Relaxed structures from a DFT study of the hcp Ru(0001) / about 5 Å of melt-quenched TaN / hcp Ru(0001) junction

They can include metastable forms and reference structures, such as a clean host or a free molecule. Learned potentials proposed many of the starting structures, and made any amorphous part.

The stack (16 N, 120 Ru and 16 Ta atoms), relaxed in r2SCAN under constraints:
152
Lattice="9.3681 0 0 -4.6841 8.113 0 0 0 38" pbc="T T F"
Ru 3.123 0 6.5
Ru 7.807 0 6.5
Ru 0.781 1.352 6.5
Ru 5.465 1.352 6.5
Ru -1.561 2.704 6.5
Ru 3.123 2.704 6.5
Ru 0.781 4.057 6.5
Ru 5.465 4.057 6.5
Ru -1.561 5.409 6.5
Ru 3.123 5.409 6.5
Ru -3.903 6.761 6.5
Ru 0.781 6.761 6.5
Ru 0 0 8.631
Ru 4.684 0 8.631
Ru 2.342 1.352 8.631
Ru 7.026 1.352 8.631
Ru 0 2.704 8.631
Ru 4.684 2.704 8.631
Ru -2.342 4.057 8.631
Ru 2.342 4.057 8.631
Ru 0 5.409 8.631
Ru 4.684 5.409 8.631
Ru -2.342 6.761 8.631
Ru 2.342 6.761 8.631
Ru 0.767 6.762 10.745
Ru 3.117 0.005 10.768
Ru 0.781 1.357 10.757
Ru 5.462 1.352 10.771
Ru -1.553 2.703 10.782
Ru 3.125 2.695 10.752
Ru 0.768 4.049 10.774
Ru 5.466 4.056 10.752
Ru -1.565 5.412 10.767
Ru 3.121 5.403 10.763
Ru 5.459 6.767 10.765
Ru 3.122 8.111 10.76
Ru 2.343 4.03 12.842
Ru 4.668 0.008 12.863
Ru 9.353 0.008 12.867
Ru 7.021 1.348 12.881
Ru 2.333 1.361 12.919
Ru 0 2.692 12.943
Ru 4.685 2.688 12.885
Ru -2.334 4.05 12.87
Ru 0.002 5.401 12.907
Ru 4.683 5.416 12.877
Ru -2.355 6.785 12.884
Ru 2.326 6.757 12.851
Ru -1.574 5.426 14.938
Ru 3.102 8.081 14.941
Ru 3.161 2.678 14.971
Ru 5.491 4.023 14.952
Ru 3.113 5.461 14.995
Ru 0.785 6.797 14.989
Ru 5.452 6.76 15.021
Ru 0.776 1.269 15.107
Ru 5.475 1.344 15.085
Ru 7.775 2.722 15.1
Ru 0.666 4.087 15.096
Ru -1.539 8.104 15.062
N 2.324 4.078 16.195
N 0.882 0.765 17.179
Ta 4.607 5.463 17.204
Ta 8.239 0.812 17.322
Ta -0.972 4.216 17.291
Ta 1.929 2.427 17.44
Ta 5.689 2.92 17.441
Ta 1.568 5.699 17.383
Ta -2.401 6.921 17.389
Ta 4.79 0.15 17.483
N 3.854 2.048 17.727
N 6.537 4.875 17.759
N -0.384 6.2 17.881
N 7.657 2.523 18.301
N 0.794 3.954 18.394
N 2.005 7.693 18.368
N 3.195 5.179 18.627
N 5.332 6.599 18.937
N -1.529 8.029 19.007
N 8.728 0.707 19.496
N 1.779 2.117 19.584
N 5.417 3.029 19.585
Ta 6.663 1.303 19.814
Ta 3.409 6.887 19.84
Ta 3.829 1.702 19.937
Ta -0.252 2.746 19.924
Ta 6.073 4.869 19.943
Ta 1.312 0.141 20.047
Ta 2.206 4.158 20.077
Ta -0.581 6.526 20.081
N -1.337 4.595 20.258
N 1.344 5.934 20.665
Ru 7.535 3.073 22.112
Ru 0.526 4.404 22.181
Ru 2.887 5.841 22.229
Ru -1.948 5.865 22.151
Ru 2.858 0.425 22.269
Ru 7.531 0.394 22.277
Ru 5.175 1.733 22.301
Ru 2.903 3.037 22.333
Ru 5.102 4.448 22.32
Ru 5.121 7.172 22.264
Ru 0.527 7.253 22.257
Ru 0.516 1.714 22.352
Ru -0.299 3.126 24.333
Ru 4.427 0.389 24.394
Ru 9.089 0.388 24.413
Ru 2.065 1.73 24.423
Ru 6.774 1.771 24.375
Ru 4.417 3.088 24.438
Ru 2.024 4.449 24.382
Ru 6.749 4.446 24.367
Ru -0.287 5.812 24.368
Ru 4.395 5.786 24.402
Ru -2.616 7.129 24.368
Ru 2.074 7.154 24.412
Ru 2.844 0.38 26.513
Ru 7.522 0.401 26.51
Ru 5.196 1.741 26.519
Ru 0.493 1.757 26.513
Ru 2.836 3.101 26.512
Ru 7.526 3.105 26.512
Ru 0.489 4.448 26.507
Ru 5.189 4.452 26.524
Ru -1.845 5.796 26.503
Ru 2.837 5.795 26.503
Ru 0.496 7.149 26.511
Ru 5.186 7.15 26.51
Ru 4.404 0.394 28.642
Ru 9.088 0.394 28.642
Ru 2.062 1.746 28.642
Ru 6.746 1.746 28.642
Ru -0.28 3.098 28.642
Ru 4.404 3.098 28.642
Ru 2.062 4.45 28.642
Ru 6.746 4.45 28.642
Ru -0.28 5.802 28.642
Ru 4.404 5.802 28.642
Ru -2.622 7.154 28.642
Ru 2.062 7.154 28.642
Ru 2.842 0.394 30.773
Ru 7.527 0.394 30.773
Ru 0.5 1.746 30.773
Ru 5.185 1.746 30.773
Ru 2.842 3.098 30.773
Ru 7.527 3.098 30.773
Ru 0.5 4.45 30.773
Ru 5.185 4.45 30.773
Ru -1.842 5.802 30.773
Ru 2.842 5.802 30.773
Ru 0.5 7.154 30.773
Ru 5.185 7.154 30.773

The stack (16 N, 120 Ru and 16 Ta atoms), relaxed in r2SCAN under constraints:
152
Lattice="9.3681 0 0 -4.6841 8.113 0 0 0 38" pbc="T T F"
Ru 3.123 0 6.5
Ru 7.807 0 6.5
Ru 0.781 1.352 6.5
Ru 5.465 1.352 6.5
Ru -1.561 2.704 6.5
Ru 3.123 2.704 6.5
Ru 0.781 4.057 6.5
Ru 5.465 4.057 6.5
Ru -1.561 5.409 6.5
Ru 3.123 5.409 6.5
Ru -3.903 6.761 6.5
Ru 0.781 6.761 6.5
Ru 0 0 8.631
Ru 4.684 0 8.631
Ru 2.342 1.352 8.631
Ru 7.026 1.352 8.631
Ru 0 2.704 8.631
Ru 4.684 2.704 8.631
Ru -2.342 4.057 8.631
Ru 2.342 4.057 8.631
Ru 0 5.409 8.631
Ru 4.684 5.409 8.631
Ru -2.342 6.761 8.631
Ru 2.342 6.761 8.631
Ru -1.566 5.417 10.746
Ru 3.124 0.001 10.774
Ru 7.806 0.006 10.767
Ru 0.783 1.336 10.757
Ru 5.462 1.35 10.768
Ru 3.127 2.71 10.75
Ru 7.803 2.69 10.753
Ru 0.78 4.052 10.752
Ru 5.454 4.057 10.769
Ru 3.12 5.417 10.766
Ru 0.779 6.763 10.765
Ru 5.457 6.764 10.756
Ru 0.014 2.69 12.842
Ru -2.337 4.052 12.828
Ru 7 1.347 12.911
Ru 2.363 1.385 12.879
Ru 4.671 2.711 12.909
Ru 2.329 4.067 12.866
Ru -0.009 5.398 12.858
Ru 4.681 5.412 12.891
Ru -2.351 6.749 12.899
Ru 2.337 6.777 12.924
Ru 0.004 8.105 12.905
Ru 4.673 8.098 12.909
Ru -1.571 2.737 14.905
Ru 0.87 1.256 14.968
Ru 3.142 2.797 15.019
Ru -1.577 5.392 14.958
Ru 3.086 5.388 14.997
Ru 0.82 6.677 15.003
Ru 5.405 6.761 15.02
Ru -1.55 8.098 14.964
Ru 7.809 0.09 15.116
Ru 5.386 1.379 15.1
Ru 0.741 4.037 15.058
Ru 5.516 4.049 15.075
N -2.602 4.794 16.765
N 1.257 0.828 17.034
N 7.804 1.041 17.068
Ta 0.049 2.496 17.212
Ta -1.848 6.727 17.241
Ta 1.495 7.86 17.219
N 5.029 1.428 17.325
Ta 4.638 5.037 17.292
Ta 2.985 1.813 17.364
Ta 6.581 2.788 17.356
Ta 1.635 4.946 17.406
N 0.071 6.299 17.717
Ta 4.489 7.748 17.712
N 2.992 6.374 17.919
N 1.591 3.1 18.532
N -3.45 6.477 18.637
N 3.277 0.084 18.81
N -1.244 2.933 18.793
N 5.229 3.578 18.838
N 6.192 0.066 19.358
Ta 4.715 1.527 19.64
Ta 3.178 3.692 19.826
Ta -0.106 6.833 19.808
N 8.935 0.052 19.861
Ta 0.186 3.764 20.03
Ta 6.187 4.938 20.007
Ta 2.736 6.62 20.095
Ta -3.064 8.098 20.15
Ta 7.561 1.51 20.151
N -1.132 5.217 20.181
N 4.223 5.361 20.342
N 3.009 1.53 20.917
Ru 3.918 0.073 22.1
Ru 8.605 0.047 22.182
Ru 6.177 1.448 22.323
Ru 1.515 1.505 22.299
Ru -0.802 2.783 22.295
Ru 3.921 2.772 22.282
Ru 1.553 4.154 22.265
Ru -0.81 5.446 22.269
Ru -3.103 6.776 22.323
Ru 1.435 6.835 22.331
Ru 6.227 4.102 22.424
Ru 3.929 5.429 22.36
Ru 0.758 0.087 24.387
Ru 5.421 0.079 24.428
Ru 7.781 1.398 24.417
Ru 0.75 2.782 24.426
Ru -1.585 4.126 24.44
Ru 3.104 4.11 24.43
Ru 0.759 5.479 24.427
Ru -1.572 6.851 24.402
Ru 3.09 6.85 24.368
Ru 3.079 1.427 24.475
Ru 5.432 2.76 24.481
Ru 5.437 5.484 24.467
Ru 3.874 0.071 26.547
Ru 8.566 0.066 26.538
Ru -0.806 2.768 26.546
Ru -0.803 5.489 26.544
Ru 1.541 6.834 26.549
Ru 1.524 1.425 26.563
Ru 6.234 1.412 26.57
Ru 3.872 2.78 26.561
Ru 1.536 4.136 26.562
Ru 6.222 4.128 26.561
Ru 3.87 5.487 26.555
Ru -3.142 6.838 26.56
Ru 0.758 0.074 28.683
Ru 5.442 0.074 28.683
Ru 3.1 1.426 28.683
Ru 7.784 1.426 28.683
Ru 0.758 2.778 28.683
Ru 5.442 2.778 28.683
Ru -1.584 4.13 28.683
Ru 3.1 4.13 28.683
Ru 0.758 5.482 28.683
Ru 5.442 5.482 28.683
Ru -1.584 6.834 28.683
Ru 3.1 6.834 28.683
Ru 3.881 0.074 30.814
Ru 8.565 0.074 30.814
Ru 1.539 1.426 30.814
Ru 6.223 1.426 30.814
Ru -0.803 2.778 30.814
Ru 3.881 2.778 30.814
Ru 1.539 4.13 30.814
Ru 6.223 4.13 30.814
Ru -0.803 5.482 30.814
Ru 3.881 5.482 30.814
Ru -3.145 6.834 30.814
Ru 1.539 6.834 30.814

The stack (16 N, 120 Ru and 16 Ta atoms), relaxed in r2SCAN under constraints:
152
Lattice="9.3681 0 0 -4.6841 8.113 0 0 0 38" pbc="T T F"
Ru 3.123 0 6.5
Ru 7.807 0 6.5
Ru 0.781 1.352 6.5
Ru 5.465 1.352 6.5
Ru -1.561 2.704 6.5
Ru 3.123 2.704 6.5
Ru 0.781 4.057 6.5
Ru 5.465 4.057 6.5
Ru -1.561 5.409 6.5
Ru 3.123 5.409 6.5
Ru -3.903 6.761 6.5
Ru 0.781 6.761 6.5
Ru 0 0 8.631
Ru 4.684 0 8.631
Ru 2.342 1.352 8.631
Ru 7.026 1.352 8.631
Ru 0 2.704 8.631
Ru 4.684 2.704 8.631
Ru -2.342 4.057 8.631
Ru 2.342 4.057 8.631
Ru 0 5.409 8.631
Ru 4.684 5.409 8.631
Ru -2.342 6.761 8.631
Ru 2.342 6.761 8.631
Ru 3.124 2.693 10.748
Ru 5.475 4.058 10.74
Ru 3.129 5.423 10.733
Ru -1.565 8.102 10.745
Ru 7.799 0.01 10.776
Ru 5.472 1.336 10.759
Ru 0.777 1.354 10.77
Ru 7.808 2.699 10.753
Ru 0.761 4.05 10.758
Ru -1.573 5.408 10.768
Ru -3.898 6.771 10.78
Ru 0.768 6.755 10.766
Ru 4.718 2.716 12.822
Ru 2.338 4.071 12.811
Ru 9.349 0.008 12.93
Ru 2.327 1.33 12.877
Ru 7.019 1.353 12.92
Ru -0.005 2.675 12.883
Ru 7.027 4.047 12.939
Ru -0.032 5.414 12.897
Ru 4.726 5.408 12.853
Ru -2.356 6.757 12.901
Ru 2.304 6.773 12.857
Ru 0.009 8.09 12.917
Ru 3.133 2.741 14.823
Ru 0.845 4.024 14.931
Ru 3.135 5.454 14.861
Ru 3.097 0.022 14.991
Ru 5.432 1.351 15.044
Ru 5.461 4.064 15.023
Ru 0.817 1.407 15.078
Ru -1.62 5.412 15.058
Ru 0.777 6.681 15.129
Ru 5.449 6.727 15.139
Ru 7.644 0.017 15.173
Ru -1.501 2.717 15.185
N 4.569 2.777 16.367
N 3.833 6.69 16.453
N 1.333 3.87 16.911
N 3.128 0.313 17.006
Ta 9.024 0.459 17.205
Ta 2.653 2.377 17.33
Ta 6.406 2.43 17.298
Ta -0.612 4.336 17.251
Ta 2.416 5.563 17.423
Ta 0.362 7.873 17.398
Ta -2.471 6.694 17.458
N 6.875 4.2 18.517
N 8.109 1.518 18.746
N 3.299 4.217 18.717
N -4.087 7.148 18.71
N 1.693 6.839 18.825
N 5.163 1.474 18.882
N -1.074 7.038 19.015
N 1.997 1.663 19.142
N 0.211 4.279 19.17
Ta 5.132 5.164 19.846
Ta 0.335 2.439 20.139
Ta 6.616 2.534 20.085
Ta -1.281 5.254 20.145
Ta 3.792 7.939 20.116
Ta 3.62 2.583 20.157
Ta -2.659 7.95 20.207
Ta 1.792 5.073 20.261
Ta 0.34 7.874 20.268
N 3.541 6.009 20.836
N 6.81 0.663 20.975
N 6.481 4.333 21.219
Ru 8.077 1.577 22.319
Ru 3.428 4.42 22.302
Ru 1.131 3.027 22.402
Ru 0.991 0.333 22.45
Ru 3.372 1.551 22.464
Ru 5.661 2.992 22.55
Ru 0.92 5.752 22.473
Ru 5.774 5.756 22.528
Ru -1.269 7.077 22.508
Ru -1.278 4.299 22.553
Ru 5.763 0.289 22.698
Ru 3.37 7.009 22.662
Ru 1.809 1.663 24.617
Ru -0.491 2.97 24.612
Ru 4.12 3.002 24.617
Ru 1.83 4.364 24.643
Ru -2.875 7.09 24.632
Ru 4.126 0.29 24.713
Ru 8.834 0.324 24.688
Ru 6.498 1.702 24.687
Ru 6.48 4.355 24.688
Ru -0.552 5.686 24.667
Ru 4.188 5.69 24.651
Ru 1.796 7.041 24.706
Ru 1.028 0.304 26.782
Ru 5.713 0.311 26.793
Ru 3.367 1.662 26.786
Ru 8.064 1.659 26.777
Ru 1.035 3.01 26.777
Ru 5.7 3.014 26.79
Ru -1.313 4.349 26.784
Ru 3.371 4.36 26.769
Ru 1.025 5.691 26.779
Ru 5.718 5.716 26.789
Ru -1.314 7.059 26.791
Ru 3.379 7.06 26.792
Ru 4.148 0.302 28.908
Ru 8.832 0.302 28.908
Ru 1.806 1.655 28.908
Ru 6.49 1.655 28.908
Ru -0.536 3.007 28.908
Ru 4.148 3.007 28.908
Ru 1.806 4.359 28.908
Ru 6.49 4.359 28.908
Ru -0.536 5.711 28.908
Ru 4.148 5.711 28.908
Ru -2.878 7.063 28.908
Ru 1.806 7.063 28.908
Ru 1.025 0.302 31.039
Ru 5.709 0.302 31.039
Ru 3.367 1.655 31.039
Ru 8.051 1.655 31.039
Ru 1.025 3.007 31.039
Ru 5.709 3.007 31.039
Ru -1.317 4.359 31.039
Ru 3.367 4.359 31.039
Ru 1.025 5.711 31.039
Ru 5.709 5.711 31.039
Ru -1.317 7.063 31.039
Ru 3.367 7.063 31.039

One of the parted halves (8 N, 60 Ru and 8 Ta atoms), relaxed in r2SCAN with the first 24 atoms held:
76
Lattice="9.3681 0 0 -4.6841 8.113 0 0 0 38" pbc="T T F"
Ru 3.123 0 6.5
Ru 7.807 0 6.5
Ru 0.781 1.352 6.5
Ru 5.465 1.352 6.5
Ru -1.561 2.704 6.5
Ru 3.123 2.704 6.5
Ru 0.781 4.057 6.5
Ru 5.465 4.057 6.5
Ru -1.561 5.409 6.5
Ru 3.123 5.409 6.5
Ru -3.903 6.761 6.5
Ru 0.781 6.761 6.5
Ru 0 0 8.631
Ru 4.684 0 8.631
Ru 2.342 1.352 8.631
Ru 7.026 1.352 8.631
Ru 0 2.704 8.631
Ru 4.684 2.704 8.631
Ru -2.342 4.057 8.631
Ru 2.342 4.057 8.631
Ru 0 5.409 8.631
Ru 4.684 5.409 8.631
Ru -2.342 6.761 8.631
Ru 2.342 6.761 8.631
Ru 3.115 0.006 10.753
Ru 7.807 0.005 10.764
Ru 0.768 1.367 10.774
Ru 5.471 1.357 10.758
Ru -1.55 2.709 10.767
Ru 3.118 2.706 10.756
Ru 0.77 4.037 10.785
Ru 5.468 4.061 10.762
Ru -1.564 5.408 10.76
Ru 3.117 5.397 10.757
Ru 0.768 6.75 10.762
Ru 5.458 6.77 10.762
Ru 4.683 0.004 12.829
Ru 4.688 2.715 12.839
Ru 4.679 5.419 12.846
Ru -2.35 6.772 12.841
Ru 2.331 6.751 12.83
Ru 0 0.01 12.896
Ru 2.327 1.356 12.889
Ru 7.035 1.362 12.901
Ru 2.319 4.044 12.908
Ru 7.029 4.048 12.9
Ru -0.012 5.378 12.894
Ru -0.014 2.69 12.993
Ru 3.073 5.445 14.937
Ru 0.839 6.745 14.946
Ru 7.788 0.019 14.981
Ru 5.461 1.341 14.96
Ru 3.13 2.685 14.968
Ru 5.44 4.123 15.033
Ru -1.584 5.428 14.974
Ru 5.455 6.748 15.01
Ru -1.533 8.073 14.964
Ru 0.796 1.294 15.111
Ru 7.731 2.681 15.134
Ru 0.775 4.035 15.256
Ta 5.132 2.892 17.167
Ta 0.777 8.083 17.214
Ta 8.39 0.956 17.302
Ta 2.228 2.502 17.346
Ta -1.304 4.637 17.342
Ta 1.688 5.438 17.327
Ta 4.591 5.851 17.285
Ta -2.089 7.546 17.346
N 1 0.809 17.55
N 7.175 2.603 17.503
N 0.556 3.72 17.473
N 3.855 1.193 17.813
N 3.423 4.218 17.824
N -0.219 6.395 17.806
N 2.792 7.328 17.781
N -2.974 5.753 18.058

One of the parted halves (8 N, 60 Ru and 8 Ta atoms), relaxed in r2SCAN with the first 24 atoms held:
76
Lattice="9.3681 0 0 -4.6841 8.113 0 0 0 38" pbc="T T F"
Ru 4.404 0.394 28.642
Ru 9.088 0.394 28.642
Ru 2.062 1.746 28.642
Ru 6.746 1.746 28.642
Ru -0.28 3.098 28.642
Ru 4.404 3.098 28.642
Ru 2.062 4.45 28.642
Ru 6.746 4.45 28.642
Ru -0.28 5.802 28.642
Ru 4.404 5.802 28.642
Ru -2.622 7.154 28.642
Ru 2.062 7.154 28.642
Ru 2.842 0.394 30.773
Ru 7.527 0.394 30.773
Ru 0.5 1.746 30.773
Ru 5.185 1.746 30.773
Ru 2.842 3.098 30.773
Ru 7.527 3.098 30.773
Ru 0.5 4.45 30.773
Ru 5.185 4.45 30.773
Ru -1.842 5.802 30.773
Ru 2.842 5.802 30.773
Ru 0.5 7.154 30.773
Ru 5.185 7.154 30.773
N 3.719 5.425 19.008
N -1.884 4.711 19.141
N 5.384 2.757 19.17
N 8.553 1.179 19.311
N 1.767 2.752 19.307
Ta -0.286 3.408 19.824
Ta 5.589 4.747 19.767
N 3.195 0.238 19.867
Ta 3.684 7.209 19.929
Ta 1.155 0.885 19.951
Ta 3.749 2.101 19.993
N 0.524 5.372 20.049
N -3.721 6.914 19.991
Ta 2.322 4.559 20.057
Ta -1.208 6.346 20.069
Ta 6.805 1.734 20.184
Ru 0.48 4.509 22.109
Ru 5.188 7.145 22.141
Ru 2.925 0.403 22.166
Ru 7.542 3.127 22.159
Ru 7.487 0.305 22.292
Ru 5.158 1.728 22.322
Ru 0.507 1.766 22.258
Ru 2.877 3.085 22.305
Ru 5.185 4.413 22.269
Ru 2.881 5.873 22.292
Ru 0.505 7.172 22.319
Ru -1.892 5.791 22.384
Ru 9.098 0.404 24.342
Ru 2.038 1.738 24.347
Ru 4.4 0.377 24.371
Ru 6.76 1.754 24.409
Ru -0.289 3.116 24.376
Ru 4.393 3.102 24.423
Ru 6.726 4.415 24.424
Ru 2.044 4.454 24.403
Ru -0.289 5.801 24.385
Ru 4.413 5.801 24.374
Ru 2.043 7.143 24.421
Ru -2.631 7.169 24.397
Ru 2.838 0.396 26.501
Ru 7.534 0.39 26.504
Ru 0.491 1.75 26.524
Ru 5.181 1.74 26.507
Ru 2.83 3.093 26.511
Ru 7.534 3.094 26.515
Ru 0.496 4.445 26.505
Ru 5.175 4.448 26.523
Ru -1.851 5.804 26.518
Ru 2.845 5.798 26.508
Ru 0.494 7.155 26.526
Ru 5.181 7.161 26.495

One of the parted halves (8 N, 60 Ru and 8 Ta atoms), relaxed in r2SCAN with the first 24 atoms held:
76
Lattice="9.3681 0 0 -4.6841 8.113 0 0 0 38" pbc="T T F"
Ru 3.123 0 6.5
Ru 7.807 0 6.5
Ru 0.781 1.352 6.5
Ru 5.465 1.352 6.5
Ru -1.561 2.704 6.5
Ru 3.123 2.704 6.5
Ru 0.781 4.057 6.5
Ru 5.465 4.057 6.5
Ru -1.561 5.409 6.5
Ru 3.123 5.409 6.5
Ru -3.903 6.761 6.5
Ru 0.781 6.761 6.5
Ru 0 0 8.631
Ru 4.684 0 8.631
Ru 2.342 1.352 8.631
Ru 7.026 1.352 8.631
Ru 0 2.704 8.631
Ru 4.684 2.704 8.631
Ru -2.342 4.057 8.631
Ru 2.342 4.057 8.631
Ru 0 5.409 8.631
Ru 4.684 5.409 8.631
Ru -2.342 6.761 8.631
Ru 2.342 6.761 8.631
Ru 3.122 2.705 10.74
Ru 0.764 4.075 10.75
Ru 7.795 -0.001 10.767
Ru 5.466 1.336 10.772
Ru 0.765 1.352 10.752
Ru 7.799 2.699 10.758
Ru 5.466 4.062 10.759
Ru -1.561 5.408 10.775
Ru 3.123 5.427 10.759
Ru -3.902 6.764 10.763
Ru 0.775 6.763 10.79
Ru -1.546 8.094 10.751
Ru 2.336 1.322 12.782
Ru 2.323 4.086 12.814
Ru 9.356 0.012 12.865
Ru 7.006 1.333 12.934
Ru 0.004 2.721 12.861
Ru 4.68 2.702 12.853
Ru 7.015 4.034 12.892
Ru 4.688 5.423 12.852
Ru -2.356 6.756 12.923
Ru 2.332 6.751 12.948
Ru 4.685 0.003 12.956
Ru -0.026 5.433 12.95
Ru 3.092 2.705 14.809
Ru -1.545 2.687 14.948
Ru 0.817 1.387 15.027
Ru 0.79 4.092 14.991
Ru 5.398 4.059 14.99
Ru 3.136 5.322 15.049
Ru 5.421 6.757 15.048
Ru -1.584 8.093 14.964
Ru 3.094 8.102 15.033
Ru -1.609 5.361 15.096
Ru 0.741 6.78 15.136
Ru 5.425 1.387 15.166
N 1.738 1.647 17.031
Ta 3.542 2.833 17.19
Ta 6.721 3.162 17.169
Ta 0.198 0.269 17.319
Ta 0.42 3.055 17.298
N -1.973 5.016 17.338
Ta 5.198 5.678 17.33
Ta -1.4 6.87 17.29
Ta 6.722 0.318 17.399
N 5.198 1.737 17.436
Ta 2.135 5.598 17.4
N 0.617 6.916 17.542
N 8.158 1.824 17.892
N 3.51 6.892 17.978
N -3.092 7.255 18.211
N 1.955 3.898 18.271

One of the parted halves (8 N, 60 Ru and 8 Ta atoms), relaxed in r2SCAN with the first 24 atoms held:
76
Lattice="9.3681 0 0 -4.6841 8.113 0 0 0 38" pbc="T T F"
Ru 0.758 0.074 28.683
Ru 5.442 0.074 28.683
Ru 3.1 1.426 28.683
Ru 7.784 1.426 28.683
Ru 0.758 2.778 28.683
Ru 5.442 2.778 28.683
Ru -1.584 4.13 28.683
Ru 3.1 4.13 28.683
Ru 0.758 5.482 28.683
Ru 5.442 5.482 28.683
Ru -1.584 6.834 28.683
Ru 3.1 6.834 28.683
Ru 3.881 0.074 30.814
Ru 8.565 0.074 30.814
Ru 1.539 1.426 30.814
Ru 6.223 1.426 30.814
Ru -0.803 2.778 30.814
Ru 3.881 2.778 30.814
Ru 1.539 4.13 30.814
Ru 6.223 4.13 30.814
Ru -0.803 5.482 30.814
Ru 3.881 5.482 30.814
Ru -3.145 6.834 30.814
Ru 1.539 6.834 30.814
N 4.449 2.691 19.031
N -1.972 8.014 19.049
N -0.23 2.021 19.093
N 1.443 8.083 19.105
N -1.982 4.622 19.272
Ta 4.432 0.845 19.625
Ta 0.992 0.571 19.917
Ta 7.493 1.204 19.972
Ta -0.231 3.748 19.977
Ta 5.592 4.09 20.02
N 3.858 5.121 20.026
Ta 2.811 3.405 20.127
Ta 2.298 6.449 20.06
N 3.932 7.698 20.074
Ta -1.727 6.374 20.177
N 3.102 1.542 21.134
Ru -3.199 6.772 22.139
Ru 8.585 0.012 22.169
Ru 6.169 1.461 22.224
Ru 3.894 5.407 22.226
Ru 3.913 0.033 22.252
Ru 1.482 1.453 22.251
Ru -0.845 2.802 22.279
Ru 1.445 4.175 22.259
Ru 3.938 2.796 22.42
Ru 6.239 4.111 22.433
Ru -0.73 5.428 22.355
Ru 1.498 6.823 22.364
Ru 0.76 0.083 24.378
Ru 5.427 0.094 24.43
Ru 7.775 1.405 24.413
Ru 0.75 2.774 24.407
Ru 3.089 4.139 24.42
Ru 5.434 5.498 24.418
Ru -1.6 6.849 24.392
Ru 3.112 6.83 24.364
Ru 3.091 1.407 24.49
Ru 5.475 2.776 24.483
Ru -1.56 4.127 24.474
Ru 0.778 5.49 24.486
Ru 8.568 0.068 26.532
Ru -0.807 5.495 26.549
Ru 3.878 5.479 26.545
Ru -3.152 6.838 26.547
Ru 3.88 0.064 26.559
Ru 1.531 1.419 26.567
Ru 6.235 1.414 26.565
Ru -0.799 2.757 26.552
Ru 3.877 2.783 26.553
Ru 1.542 4.124 26.565
Ru 6.224 4.145 26.566
Ru 1.549 6.845 26.557

One of the parted halves (60 Ru atoms), relaxed in r2SCAN with the first 24 atoms held:
60
Lattice="9.3681 0 0 -4.6841 8.113 0 0 0 38" pbc="T T F"
Ru 3.123 0 6.5
Ru 7.807 0 6.5
Ru 0.781 1.352 6.5
Ru 5.465 1.352 6.5
Ru -1.561 2.704 6.5
Ru 3.123 2.704 6.5
Ru 0.781 4.057 6.5
Ru 5.465 4.057 6.5
Ru -1.561 5.409 6.5
Ru 3.123 5.409 6.5
Ru -3.903 6.761 6.5
Ru 0.781 6.761 6.5
Ru 0 0 8.631
Ru 4.684 0 8.631
Ru 2.342 1.352 8.631
Ru 7.026 1.352 8.631
Ru 0 2.704 8.631
Ru 4.684 2.704 8.631
Ru -2.342 4.057 8.631
Ru 2.342 4.057 8.631
Ru 0 5.409 8.631
Ru 4.684 5.409 8.631
Ru -2.342 6.761 8.631
Ru 2.342 6.761 8.631
Ru 3.119 0 10.762
Ru 7.803 0 10.762
Ru 0.777 1.352 10.762
Ru 5.461 1.352 10.762
Ru 3.118 2.705 10.762
Ru 7.803 2.705 10.762
Ru 0.777 4.057 10.762
Ru 5.461 4.057 10.762
Ru -1.566 5.409 10.762
Ru 3.119 5.409 10.762
Ru 0.776 6.761 10.762
Ru 5.461 6.761 10.762
Ru 4.683 0 12.909
Ru 9.367 0 12.909
Ru 2.341 1.353 12.909
Ru 7.025 1.353 12.909
Ru -0.001 2.705 12.909
Ru 4.683 2.705 12.909
Ru -2.343 4.057 12.909
Ru 2.341 4.057 12.909
Ru -0.001 5.409 12.909
Ru 4.683 5.409 12.909
Ru -2.343 6.761 12.909
Ru 2.341 6.761 12.909
Ru 3.12 0.001 14.959
Ru 7.804 0.001 14.96
Ru 0.778 1.352 14.96
Ru 5.462 1.353 14.959
Ru 3.12 2.705 14.959
Ru 7.805 2.705 14.959
Ru 0.778 4.057 14.959
Ru 5.462 4.056 14.959
Ru -1.564 5.409 14.959
Ru 3.12 5.41 14.959
Ru 0.778 6.761 14.959
Ru 5.462 6.761 14.959
